Relaxed structures from a DFT study of interstitial H at the I1 stacking fault on (0001) in ZnO (P63mc)

They can include metastable forms and reference structures, such as a clean host or a free molecule. Learned potentials proposed many of the starting structures, and made any amorphous part.

A guest at one site (HO108Zn108, charge +1), relaxed in r2SCAN:
217
Lattice="9.7068 -5.6042 0 0 11.2085 0 -1.6178 0.934 23.4646" pbc="T T T"
Zn 1.612 2.809 -0.002
O 4.842 -2.79 1.971
O 8.066 -2.787 1.958
O 3.227 0.009 1.98
O 6.459 0.01 1.975
O 1.604 2.813 1.995
O 4.844 2.809 1.98
O 8.075 2.81 1.971
O -0.022 5.621 1.958
O 3.239 5.617 1.961
O 6.461 5.61 1.968
O 1.61 8.416 1.968
O -0.007 11.203 1.961
Zn -0.037 1.862 2.541
Zn 1.607 4.709 2.541
Zn 1.61 -0.929 2.589
Zn 4.847 -0.927 2.591
Zn 8.077 -0.924 2.582
Zn 3.233 1.872 2.582
Zn 6.464 1.875 2.591
Zn 4.847 4.679 2.589
Zn 8.078 4.677 2.581
Zn -0.009 7.487 2.578
Zn 3.226 7.483 2.581
Zn 6.457 7.477 2.578
O -0.053 1.859 4.535
O 1.602 4.725 4.535
O 1.617 -0.919 4.58
O 4.844 -0.924 4.582
O 8.079 -0.925 4.571
O 3.206 1.888 4.594
O 6.46 1.875 4.582
O 4.843 4.668 4.58
O 8.08 4.682 4.566
O -0.004 7.494 4.563
O 3.223 7.479 4.566
O 6.453 7.47 4.563
Zn 1.547 2.846 4.965
Zn 8.056 -2.794 5.178
Zn 3.23 0.013 5.186
Zn 6.465 0.007 5.191
Zn 4.842 2.805 5.186
Zn 8.085 2.817 5.169
Zn -0.021 5.633 5.178
Zn 3.232 5.616 5.181
Zn 6.462 5.607 5.189
Zn 1.613 8.417 5.189
Zn 4.841 8.406 5.169
Zn -0.009 11.21 5.181
O 1.423 2.917 7.045
O 8.061 -2.792 7.164
O 0.021 0.004 7.169
O 3.269 -0.029 7.187
O 6.46 0.009 7.184
H 2.25 2.439 7.175
O 4.898 2.792 7.187
O 8.135 2.826 7.154
O -0.021 5.628 7.164
O 3.245 5.588 7.169
O 6.477 5.585 7.174
O 1.64 8.415 7.174
O 4.858 8.359 7.154
Zn 4.909 -1.035 7.804
Zn 8.087 -0.93 7.807
Zn -0.11 1.826 7.831
Zn 6.589 1.875 7.804
Zn 4.861 4.673 7.825
Zn 8.102 4.677 7.808
Zn 1.602 4.79 7.831
Zn 6.469 7.444 7.808
Zn 0.026 7.493 7.808
Zn 3.238 7.462 7.808
Zn 1.622 10.27 7.825
Zn 3.828 1.529 8.103
O 6.482 -3.735 9.781
O 1.626 -0.937 9.795
O 4.854 -0.932 9.777
O 8.095 -0.935 9.779
O 0.016 1.868 9.778
O 6.472 1.871 9.777
O 1.628 4.66 9.778
O 4.863 4.669 9.795
O 8.101 4.671 9.781
O 0.007 7.467 9.781
O 3.244 7.467 9.781
O 3.286 1.842 9.878
Zn 8.095 -2.798 10.432
Zn 0.006 -0.003 10.438
Zn 6.481 -0.002 10.429
Zn 1.628 2.799 10.426
Zn 8.105 2.804 10.432
Zn 0.002 5.601 10.432
Zn 3.244 5.605 10.438
Zn 6.487 5.609 10.431
Zn 1.624 8.394 10.431
Zn 4.862 8.396 10.432
Zn 3.232 -0.066 10.51
Zn 4.912 2.842 10.51
O 4.861 -2.805 12.401
O 8.098 -2.802 12.4
O 0.009 0.001 12.406
O 6.477 0 12.398
O 1.63 2.798 12.395
O 8.098 2.801 12.401
O 0.007 5.6 12.4
O 3.242 5.6 12.406
O 6.481 5.604 12.403
O 1.626 8.402 12.403
O 3.244 -0.012 12.454
O 4.871 2.805 12.454
Zn 8.097 -4.668 13.049
Zn 6.48 -1.869 13.046
Zn 8.097 0.932 13.046
Zn 0.01 3.733 13.045
Zn 1.622 6.535 13.049
Zn 4.862 6.534 13.048
Zn 0.01 9.339 13.048
Zn 1.619 0.937 13.061
Zn 4.869 0.928 13.071
Zn 3.236 3.737 13.061
Zn 6.498 3.746 13.07
Zn 3.243 9.317 13.07
O 8.094 -4.669 15.016
O 6.477 -1.868 15.014
O 1.62 0.936 15.026
O 4.86 0.933 15.034
O 8.094 0.933 15.014
O 0.006 3.735 15.012
O 3.237 3.737 15.026
O 6.481 3.739 15.032
O 1.621 6.537 15.016
O 4.858 6.538 15.016
O 0.005 9.34 15.016
O 3.24 9.335 15.032
Zn 4.863 -2.804 15.659
Zn 8.095 -2.801 15.653
Zn 0.002 -0.001 15.657
Zn 3.238 -0.001 15.658
Zn 6.48 -0.003 15.66
Zn 1.62 2.804 15.663
Zn 4.858 2.805 15.658
Zn 8.098 2.799 15.659
Zn 0.004 5.602 15.653
Zn 3.24 5.607 15.657
Zn 6.477 5.61 15.66
Zn 1.618 8.403 15.66
O 4.856 -2.8 17.629
O 8.091 -2.799 17.625
O 0 0.003 17.628
O 3.235 0.002 17.629
O 6.474 0.001 17.631
O 1.617 2.805 17.631
O 4.854 2.806 17.629
O 8.091 2.803 17.629
O 0.001 5.605 17.625
O 3.236 5.607 17.628
O 6.473 5.609 17.63
O 1.618 8.407 17.63
Zn 8.091 -4.666 18.259
Zn 3.237 -1.866 18.255
Zn 6.474 -1.867 18.259
Zn 1.618 0.937 18.259
Zn 4.854 0.937 18.254
Zn 8.092 0.935 18.259
Zn 0 3.739 18.262
Zn 3.236 3.739 18.259
Zn 6.472 3.739 18.255
Zn 1.617 6.539 18.259
Zn 4.854 6.54 18.257
Zn 0.001 9.344 18.257
O 8.087 -4.664 20.235
O 3.232 -1.862 20.23
O 6.47 -1.865 20.235
O 1.615 0.941 20.234
O 4.849 0.939 20.23
O 8.088 0.938 20.235
O -0.003 3.741 20.237
O 3.231 3.739 20.234
O 6.467 3.74 20.23
O 1.614 6.542 20.235
O 4.849 6.542 20.232
O -0.003 9.346 20.232
Zn 6.466 0.006 20.849
Zn 4.848 -2.798 20.852
Zn 8.087 -2.797 20.861
Zn -0.001 0.005 20.854
Zn 3.233 0.005 20.856
Zn 1.615 2.807 20.863
Zn 4.85 2.806 20.856
Zn 8.086 2.809 20.852
Zn -0.003 5.608 20.861
Zn 3.233 5.607 20.854
Zn 6.467 5.608 20.852
Zn 1.615 8.412 20.852
O 8.083 -2.795 22.844
O -0.002 0.007 22.833
O 3.229 0.008 22.836
O 6.46 0.009 22.829
O 1.61 2.81 22.845
O 4.846 2.809 22.836
O 8.082 2.814 22.832
O -0.007 5.61 22.843
O 3.231 5.607 22.833
O 6.463 5.61 22.831
O 1.612 8.415 22.831
O 4.842 8.411 22.832
Zn 6.458 -1.858 23.439
Zn 8.076 0.945 23.439
Zn 1.618 6.548 23.442
Zn 4.847 6.544 23.449
Zn 8.083 6.538 23.442
Zn -0.005 9.348 23.449
Zn 3.228 -1.86 23.452
Zn 1.612 0.939 23.457
Zn 4.845 0.942 23.455
Zn 3.231 3.743 23.457
Zn 6.463 3.743 23.452

A guest at one site (HO108Zn108, charge +1), relaxed in r2SCAN:
217
Lattice="9.7068 -5.6042 0 0 11.2085 0 -1.6178 0.934 23.4646" pbc="T T T"
Zn 3.237 0.006 0.014
Zn 1.622 2.803 0.015
Zn 4.851 2.803 0.014
O 8.083 -2.795 1.959
O 3.236 0.012 2.014
O 6.48 -0.002 1.957
O 1.627 2.8 2.015
O 4.846 2.8 2.014
O 8.096 2.809 1.959
O -0.006 5.61 1.959
O 3.236 5.616 1.958
O 6.479 5.61 1.959
O 1.619 8.401 1.959
O 4.854 8.401 1.959
O -0.008 11.206 1.958
Zn 6.472 -3.734 2.582
Zn 4.874 -0.945 2.561
Zn 8.094 -0.934 2.587
Zn -0.02 1.86 2.561
Zn 3.237 1.87 2.641
Zn 6.493 1.86 2.561
Zn 1.617 4.696 2.561
Zn 4.856 4.696 2.561
Zn 8.085 4.67 2.587
Zn 0.001 7.475 2.582
Zn 3.236 7.48 2.587
Zn 1.599 10.264 2.561
O 4.889 -0.954 4.548
O -0.036 1.852 4.549
O 6.509 1.852 4.548
O 1.617 4.714 4.548
O 4.856 4.714 4.548
O 1.584 10.255 4.548
O 6.472 -3.734 4.564
O 8.099 -0.937 4.57
O 8.08 4.667 4.57
O 0.001 7.475 4.564
O 3.237 7.486 4.57
O 3.237 1.871 4.708
Zn 3.237 -0.121 5.091
Zn 1.511 2.867 5.091
Zn 4.962 2.867 5.091
Zn 8.072 -2.797 5.2
Zn 6.486 -0.006 5.196
Zn 8.108 2.807 5.2
Zn -0.01 5.621 5.2
Zn 3.237 5.623 5.196
Zn 6.483 5.621 5.2
Zn 1.612 8.392 5.2
Zn 4.861 8.392 5.2
Zn -0.013 11.203 5.196
Zn 3.236 1.871 6.971
O 3.236 -0.033 7.125
O 1.587 2.823 7.124
O 4.886 2.823 7.124
O 4.853 -2.8 7.178
O 8.09 -2.799 7.178
O 0.005 0.005 7.175
O 6.467 0.005 7.175
O 8.09 2.805 7.178
O 0 5.607 7.178
O 3.236 5.602 7.175
O 6.473 5.606 7.178
O 1.619 8.408 7.178
Zn 6.472 -3.734 7.807
Zn 4.861 -0.936 7.808
Zn 8.089 -0.931 7.807
Zn -0.007 1.867 7.807
Zn 6.48 1.867 7.808
Zn 1.618 4.681 7.807
Zn 4.855 4.681 7.808
Zn 8.091 4.673 7.807
Zn 0.001 7.475 7.807
Zn 3.236 7.474 7.807
Zn 1.611 10.272 7.808
H 3.237 1.867 9.056
O 6.472 -3.734 9.782
O 1.619 -0.932 9.783
O 4.854 -0.932 9.783
O 8.088 -0.931 9.783
O 0.001 1.871 9.783
O 6.472 1.871 9.783
O 1.618 4.672 9.783
O 4.855 4.672 9.783
O 8.091 4.673 9.783
O 0.001 7.475 9.782
O 3.236 7.473 9.783
O 3.236 1.87 10.021
Zn 8.077 -2.796 10.425
Zn 6.476 0 10.429
Zn 8.102 2.808 10.426
Zn -0.009 5.615 10.425
Zn 3.236 5.611 10.429
Zn 6.481 5.615 10.425
Zn 1.616 8.396 10.425
Zn 4.857 8.396 10.426
Zn -0.003 11.209 10.429
Zn 3.236 -0.127 10.509
Zn 1.508 2.868 10.507
Zn 4.965 2.868 10.508
O 4.853 -2.8 12.401
O 8.09 -2.799 12.4
O 0.003 0.004 12.402
O 3.236 -0.007 12.45
O 6.469 0.004 12.402
O 1.611 2.809 12.448
O 4.862 2.809 12.449
O 8.089 2.806 12.401
O 0 5.606 12.4
O 3.236 5.603 12.402
O 6.473 5.606 12.401
O 1.62 8.408 12.401
Zn 8.09 -4.666 13.044
Zn 6.47 -1.866 13.045
Zn 8.089 0.938 13.045
Zn 1.617 6.539 13.044
Zn 4.855 6.539 13.045
Zn 0.003 9.342 13.045
Zn 1.61 0.932 13.07
Zn 4.862 0.931 13.07
Zn -0.019 3.75 13.071
Zn 3.236 3.748 13.07
Zn 6.492 3.75 13.072
Zn 3.236 9.319 13.073
O 8.09 -4.668 15.014
O 6.472 -1.866 15.015
O 1.617 0.936 15.033
O 4.855 0.935 15.034
O 8.09 0.936 15.015
O -0.003 3.74 15.032
O 3.236 3.74 15.033
O 6.475 3.741 15.034
O 1.618 6.54 15.014
O 4.854 6.54 15.015
O 0.001 9.343 15.015
O 3.236 9.338 15.034
Zn 4.859 -2.803 15.658
Zn 8.086 -2.803 15.659
Zn 3.235 0.001 15.663
Zn 6.476 0 15.66
Zn 1.616 2.805 15.664
Zn 4.855 2.805 15.663
Zn 8.094 2.802 15.658
Zn 0.001 5.611 15.659
Zn 3.236 5.611 15.659
Zn 6.472 5.612 15.66
Zn 1.614 8.405 15.66
Zn -0.004 11.209 15.659
O 4.856 -2.801 17.63
O 8.091 -2.8 17.63
O 0 0.003 17.63
O 3.235 0.003 17.634
O 6.472 0.002 17.632
O 1.618 2.805 17.634
O 4.853 2.805 17.634
O 8.091 2.804 17.63
O 0.002 5.606 17.63
O 3.235 5.606 17.63
O 6.473 5.609 17.631
O 1.617 8.406 17.632
Zn 8.092 -4.667 18.263
Zn 3.236 -1.866 18.255
Zn 6.473 -1.867 18.258
Zn 1.617 0.938 18.263
Zn 4.853 0.937 18.261
Zn 8.091 0.936 18.258
Zn 0.001 3.738 18.262
Zn 3.235 3.739 18.263
Zn 6.472 3.738 18.255
Zn 1.618 6.538 18.263
Zn 4.853 6.54 18.258
Zn 0.001 9.345 18.258
O 8.093 -4.666 20.239
O 3.237 -1.862 20.232
O 6.476 -1.869 20.233
O 1.618 0.94 20.24
O 4.852 0.938 20.238
O 8.094 0.935 20.233
O 0.004 3.737 20.239
O 3.233 3.737 20.24
O 6.469 3.736 20.232
O 1.618 6.537 20.239
O 4.85 6.539 20.233
O 0 9.347 20.233
Zn 4.854 -2.8 20.848
Zn 6.472 0.002 20.846
Zn 8.089 2.805 20.848
Zn 6.471 5.606 20.846
Zn 1.619 8.409 20.846
Zn 8.093 -2.798 20.863
Zn 0.004 0.004 20.863
Zn 3.233 0.004 20.861
Zn 1.618 2.805 20.873
Zn 4.851 2.806 20.861
Zn 0.001 5.603 20.863
Zn 3.236 5.603 20.863
O 4.854 -2.8 22.826
O 8.096 -2.795 22.846
O 0.008 0.005 22.846
O 3.229 0.005 22.844
O 6.472 0.003 22.824
O 4.848 2.81 22.844
O 8.09 2.805 22.826
O 0 5.599 22.846
O 3.238 5.599 22.846
O 6.473 5.607 22.824
O 1.619 8.408 22.824
O 1.619 2.805 22.857
Zn 8.087 -4.67 23.44
Zn 6.468 -1.863 23.442
Zn 4.857 0.935 23.439
Zn 8.085 0.938 23.442
Zn 6.475 3.741 23.442
Zn 1.619 6.544 23.44
Zn 4.859 6.542 23.442
Zn 0.002 9.338 23.442
Zn 3.236 9.338 23.442

A guest at one site (HO108Zn108, charge +1), relaxed in r2SCAN:
217
Lattice="9.7068 -5.6042 0 0 11.2085 0 -1.6178 0.934 23.4646" pbc="T T T"
Zn 4.859 -2.804 0.013
Zn 8.099 -2.805 0.02
Zn 0.006 0 0.009
Zn 3.239 0.001 0.015
Zn 6.478 0 0.013
Zn 1.623 2.801 0.009
Zn 4.854 2.803 0.013
Zn 8.098 2.805 0.014
Zn 0.01 5.606 0.014
Zn 3.24 5.6 0.015
Zn 6.477 5.599 0.014
Zn 1.62 8.41 0.013
O 4.855 -2.8 1.984
O 8.093 -2.801 1.989
O 0.002 0.002 1.98
O 3.237 0.002 1.985
O 6.473 0.002 1.984
O 1.62 2.803 1.98
O 4.853 2.804 1.983
O 8.091 2.805 1.984
O 0.003 5.606 1.984
O 3.237 5.605 1.984
O 6.473 5.605 1.984
O 1.619 8.41 1.983
Zn 6.472 -3.735 2.612
Zn 1.619 -0.932 2.615
Zn 4.855 -0.932 2.613
Zn 8.091 -0.931 2.612
Zn 0.004 1.869 2.615
Zn 3.237 1.87 2.615
Zn 6.472 1.87 2.61
Zn 1.619 4.67 2.614
Zn 4.855 4.671 2.613
Zn 8.092 4.673 2.614
Zn 0.002 7.475 2.613
Zn 3.237 7.475 2.61
O 6.468 -3.731 4.587
O 1.617 -0.929 4.59
O 4.851 -0.93 4.589
O 8.086 -0.93 4.587
O -0.001 1.872 4.59
O 3.234 1.871 4.59
O 6.468 1.871 4.586
O 1.616 4.674 4.59
O 4.851 4.672 4.587
O 8.087 4.675 4.589
O 0 7.477 4.587
O 3.235 7.478 4.586
Zn 4.851 -2.797 5.213
Zn 8.086 -2.797 5.209
Zn -0.001 0.003 5.212
Zn 3.235 0.003 5.214
Zn 6.469 0.004 5.213
Zn 1.617 2.806 5.212
Zn 4.852 2.805 5.211
Zn 8.086 2.804 5.206
Zn -0.004 5.609 5.207
Zn 3.235 5.61 5.206
Zn 6.467 5.609 5.207
Zn 1.617 8.41 5.211
O 4.849 -2.794 7.193
O 8.082 -2.795 7.189
O -0.005 0.004 7.193
O 3.232 0.005 7.195
O 6.465 0.004 7.193
O 1.615 2.809 7.193
O 4.849 2.807 7.191
O 8.081 2.803 7.185
O -0.01 5.613 7.186
O 3.234 5.615 7.185
O 6.461 5.613 7.186
O 1.614 8.412 7.191
Zn 6.465 -3.73 7.808
Zn 1.615 -0.93 7.807
Zn 4.85 -0.929 7.813
Zn 8.083 -0.928 7.808
Zn -0.008 1.875 7.799
Zn 3.233 1.873 7.807
Zn 6.465 1.872 7.81
Zn 1.612 4.684 7.789
Zn 4.846 4.675 7.806
Zn 8.077 4.672 7.789
Zn -0.005 7.481 7.805
Zn 3.232 7.48 7.81
O 6.464 -3.73 9.793
O 1.612 -0.924 9.795
O 4.848 -0.928 9.801
O 8.083 -0.926 9.793
O -0.009 1.876 9.785
O 3.227 1.873 9.795
O 6.46 1.871 9.794
O 1.609 4.696 9.77
O 4.839 4.671 9.789
O 8.065 4.669 9.77
O -0.006 7.489 9.789
O 3.231 7.485 9.794
Zn 4.849 -2.798 10.412
Zn 8.081 -2.795 10.405
Zn 3.233 0.005 10.401
Zn 6.468 0.006 10.412
Zn 1.608 2.834 10.362
Zn 4.846 2.807 10.41
Zn 8.078 2.809 10.401
Zn -0.007 5.62 10.398
Zn 3.226 5.615 10.401
Zn 6.457 5.607 10.398
Zn 1.612 8.414 10.41
Zn -0.03 11.205 10.362
O 4.845 -2.793 12.409
O 8.079 -2.794 12.4
O 3.206 0.02 12.419
O 6.462 0.007 12.409
O 4.843 2.798 12.407
O 8.081 2.815 12.391
O 1.602 2.853 12.361
O -0.002 5.625 12.388
O 3.223 5.609 12.391
O 6.455 5.6 12.388
O 1.619 8.421 12.407
O -0.049 11.202 12.361
Zn 1.551 0.976 12.806
Zn 3.231 -1.856 13.013
Zn 6.465 -1.862 13.019
Zn 4.843 0.936 13.013
Zn 8.087 0.95 12.995
Zn 3.232 3.747 13.007
Zn 6.462 3.737 13.016
Zn -0.021 3.765 13.004
Zn 1.615 6.549 13.016
Zn 4.842 6.536 12.995
Zn 8.057 6.546 13.004
Zn -0.008 9.343 13.007
O 1.423 1.052 14.879
O 6.461 -1.859 15.011
H 2.25 0.582 15.03
O 4.899 0.923 15.014
O 8.136 0.959 14.981
O 3.245 3.72 14.996
O 6.477 3.717 15.001
O -0.022 3.761 14.99
O 1.64 6.546 15.001
O 4.859 6.489 14.981
O 8.061 6.549 14.991
O 0.021 9.345 14.995
O 3.271 9.308 15.014
Zn 8.087 -2.798 15.634
Zn 6.591 0.007 15.63
Zn 8.102 2.809 15.636
Zn 0.026 5.626 15.635
Zn 3.239 5.594 15.636
Zn 6.469 5.575 15.635
Zn 4.91 8.302 15.63
Zn 4.861 2.805 15.65
Zn 1.6 2.928 15.66
Zn 1.622 8.402 15.65
Zn -0.112 11.166 15.66
Zn 3.833 -0.344 15.928
O 4.855 -2.799 17.603
O 8.096 -2.803 17.607
O 0.016 -0.001 17.606
O 6.472 0.002 17.603
O 1.629 2.794 17.606
O 4.862 2.801 17.62
O 8.1 2.801 17.609
O 0.007 5.598 17.608
O 3.244 5.6 17.609
O 6.483 5.606 17.608
O 1.626 8.404 17.62
O 3.285 -0.026 17.701
Zn 1.628 0.932 18.25
Zn 8.096 -4.666 18.258
Zn 6.481 -1.871 18.257
Zn 8.104 0.935 18.257
Zn 4.91 0.975 18.334
Zn 0.002 3.733 18.259
Zn 3.246 3.738 18.265
Zn 6.486 3.741 18.256
Zn 1.624 6.527 18.256
Zn 4.863 6.529 18.257
Zn 0.006 9.335 18.265
Zn 3.231 9.275 18.334
O 8.1 -4.672 20.222
O 6.479 -1.87 20.222
O 1.631 0.929 20.214
O 8.097 0.931 20.222
O 0.01 3.732 20.222
O 3.243 3.734 20.228
O 6.48 3.736 20.223
O 1.625 6.536 20.223
O 4.863 6.537 20.222
O 0.008 9.339 20.228
O 4.87 0.938 20.273
O 3.243 9.328 20.274
Zn 4.875 -2.812 20.888
Zn 8.098 -2.805 20.867
Zn 0.011 0 20.868
Zn 3.241 0 20.883
Zn 6.493 -0.01 20.888
Zn 1.626 2.797 20.868
Zn 4.863 2.818 20.888
Zn 8.095 2.8 20.869
Zn 0.009 5.599 20.867
Zn 3.243 5.605 20.869
Zn 6.482 5.603 20.867
Zn 1.612 8.394 20.888
O 8.095 -2.802 22.834
O 0.006 0.001 22.834
O 3.24 0.001 22.847
O 1.622 2.8 22.834
O 8.094 2.802 22.836
O 0.006 5.603 22.834
O 3.241 5.604 22.836
O 6.478 5.605 22.834
O 4.863 -2.805 22.85
O 6.481 -0.003 22.85
O 4.859 2.806 22.85
O 1.62 8.404 22.851

A guest at one site (HO108Zn108, charge +1), relaxed in r2SCAN:
217
Lattice="9.7068 -5.6042 0 0 11.2085 0 -1.6178 0.934 23.4646" pbc="T T T"
Zn 4.857 -2.801 0.007
Zn 8.091 -2.8 0.011
Zn 0.001 0.002 0.012
Zn 3.237 0.002 0.011
Zn 6.475 0.001 0.007
Zn 1.619 2.805 0.012
Zn 4.855 2.805 0.007
Zn 8.093 2.806 0.01
Zn 0.003 5.606 0.008
Zn 3.237 5.604 0.01
Zn 6.474 5.606 0.008
Zn 1.619 8.409 0.007
O 4.857 -2.8 1.982
O 8.093 -2.801 1.984
O 0.002 0.002 1.987
O 3.237 0.002 1.988
O 6.474 0.001 1.982
O 1.62 2.804 1.987
O 4.853 2.803 1.982
O 8.091 2.806 1.984
O 0.003 5.606 1.982
O 3.236 5.606 1.984
O 6.474 5.605 1.982
O 1.62 8.411 1.982
Zn 6.474 -3.734 2.602
Zn 1.62 -0.932 2.61
Zn 4.856 -0.932 2.606
Zn 8.092 -0.933 2.602
Zn 0.003 1.87 2.612
Zn 3.237 1.87 2.611
Zn 6.472 1.87 2.6
Zn 1.62 4.672 2.608
Zn 4.855 4.671 2.602
Zn 8.091 4.673 2.608
Zn 0.003 7.475 2.602
Zn 3.237 7.476 2.6
O 6.476 -3.734 4.58
O 1.62 -0.931 4.593
O 4.856 -0.932 4.587
O 8.092 -0.934 4.58
O 0.003 1.87 4.593
O 3.237 1.87 4.593
O 6.471 1.87 4.578
O 1.62 4.672 4.589
O 4.855 4.67 4.58
O 8.091 4.672 4.589
O 0.004 7.476 4.58
O 3.237 7.476 4.578
Zn 4.857 -2.804 5.193
Zn 8.089 -2.799 5.201
Zn 0.001 0.001 5.206
Zn 3.24 0.001 5.205
Zn 6.478 0.004 5.193
Zn 1.62 2.806 5.206
Zn 4.858 2.805 5.201
Zn 8.09 2.8 5.194
Zn -0.001 5.61 5.194
Zn 3.241 5.61 5.194
Zn 6.469 5.608 5.194
Zn 1.62 8.406 5.201
O 8.089 -2.799 7.186
O 3.244 -0.002 7.196
O 6.484 0.004 7.175
O 1.62 2.811 7.197
O 4.858 2.805 7.186
O 8.087 2.794 7.175
O -0.005 5.615 7.176
O 3.245 5.615 7.175
O 6.463 5.608 7.176
O 1.62 8.406 7.185
O 4.86 8.398 7.175
O -0.004 11.207 7.197
Zn 6.475 -3.738 7.801
Zn 4.878 -0.945 7.767
Zn 8.096 -0.931 7.801
Zn -0.003 1.873 7.787
Zn 3.243 1.873 7.787
Zn 6.472 1.866 7.801
Zn 1.62 4.698 7.768
Zn 4.851 4.673 7.801
Zn 8.069 4.659 7.768
Zn -0.001 7.478 7.801
Zn 3.241 7.478 7.801
Zn 1.62 10.27 7.787
O 6.486 -3.746 9.786
O 4.903 -0.959 9.756
O 1.62 -0.921 9.788
O 8.108 -0.937 9.786
O 0.012 1.865 9.788
O 3.229 1.865 9.788
O 6.461 1.859 9.786
O 8.044 4.645 9.756
O 1.62 4.727 9.756
O 4.839 4.667 9.786
O -0.001 7.491 9.786
O 3.242 7.491 9.786
Zn 3.303 -0.036 10.295
Zn 1.62 2.879 10.295
Zn -0.062 11.173 10.295
Zn 8.093 -2.801 10.409
Zn 6.495 -0.004 10.411
Zn 4.855 2.804 10.409
Zn 8.075 2.789 10.411
Zn -0.002 5.628 10.411
Zn 3.243 5.628 10.411
Zn 6.452 5.6 10.411
Zn 1.62 8.41 10.409
Zn 4.872 8.393 10.411
O 3.259 -0.01 12.342
Zn 1.621 0.936 12.287
O 1.62 2.828 12.342
O -0.017 11.199 12.343
O 4.859 -2.798 12.397
O 8.098 -2.804 12.397
O 6.473 -0.002 12.397
O 4.849 2.8 12.397
O 8.088 2.807 12.397
O 0.006 5.608 12.397
O 3.234 5.608 12.397
O 6.474 5.602 12.397
O 1.62 8.416 12.397
Zn 8.081 -4.665 13.024
Zn 6.478 -1.868 13.029
Zn 4.867 0.939 13.024
Zn 8.091 0.936 13.022
Zn -0.006 3.746 13.024
Zn 3.246 3.746 13.024
Zn 6.469 3.736 13.029
Zn 1.62 6.545 13.029
Zn 4.856 6.54 13.022
Zn 0 9.332 13.024
Zn 3.241 9.331 13.024
H 1.617 0.935 14.309
O 8.093 -4.669 15
O 3.237 -1.863 15
O 6.475 -1.867 15.005
O 4.853 0.935 15
O 8.091 0.936 14.998
O 0.004 3.737 15
O 3.235 3.737 15
O 6.471 3.737 15.006
O 1.62 6.543 15.006
O 4.855 6.54 14.998
O 0.002 9.345 15
O 1.619 0.936 15.272
Zn 8.089 -2.799 15.648
Zn 6.485 0 15.642
Zn 4.858 2.805 15.649
Zn 8.083 2.794 15.642
Zn -0.003 5.618 15.641
Zn 3.242 5.618 15.642
Zn 6.461 5.604 15.642
Zn 1.62 8.406 15.649
Zn 4.863 8.399 15.642
Zn 3.355 -0.066 15.737
Zn 1.62 2.94 15.737
Zn -0.116 11.142 15.738
O 4.852 -2.799 17.612
O 8.092 -2.8 17.617
O 6.471 0.004 17.612
O 4.855 2.804 17.618
O 8.094 2.805 17.612
O 0.001 5.603 17.612
O 3.238 5.603 17.612
O 6.476 5.609 17.612
O 1.62 8.409 17.618
O 3.245 -0.002 17.671
O 1.62 2.813 17.67
O -0.005 11.206 17.671
Zn 8.074 -4.658 18.285
Zn 6.47 -1.864 18.256
Zn 1.62 0.936 18.291
Zn 4.872 0.946 18.285
Zn 8.091 0.936 18.256
Zn -0.015 3.748 18.285
Zn 3.254 3.748 18.285
Zn 6.477 3.74 18.256
Zn 1.62 6.536 18.256
Zn 4.855 6.54 18.256
Zn 0.002 9.323 18.286
Zn 3.237 9.323 18.285
O 8.087 -4.666 20.247
O 3.238 -1.87 20.247
O 6.473 -1.866 20.225
O 4.859 0.938 20.247
O 8.091 0.936 20.225
O -0.002 3.74 20.246
O 3.241 3.74 20.247
O 6.473 3.739 20.225
O 1.62 6.54 20.225
O 4.855 6.54 20.225
O 0.002 9.338 20.247
O 1.62 0.936 20.252
Zn 4.861 -2.803 20.871
Zn 8.086 -2.797 20.88
Zn -0.001 0.001 20.878
Zn 3.24 0 20.877
Zn 6.479 -0.001 20.871
Zn 1.619 2.808 20.878
Zn 4.86 2.807 20.878
Zn 8.086 2.801 20.872
Zn 0.002 5.612 20.872
Zn 3.238 5.612 20.871
Zn 6.468 5.603 20.872
Zn 1.62 8.403 20.879
O 4.858 -2.801 22.842
O 8.091 -2.8 22.848
O 0.001 0.003 22.848
O 3.238 0.002 22.847
O 6.475 0.001 22.842
O 1.619 2.805 22.848
O 4.857 2.805 22.847
O 8.09 2.803 22.842
O 0.002 5.607 22.842
O 3.238 5.608 22.842
O 6.473 5.606 22.842
O 1.62 8.407 22.847
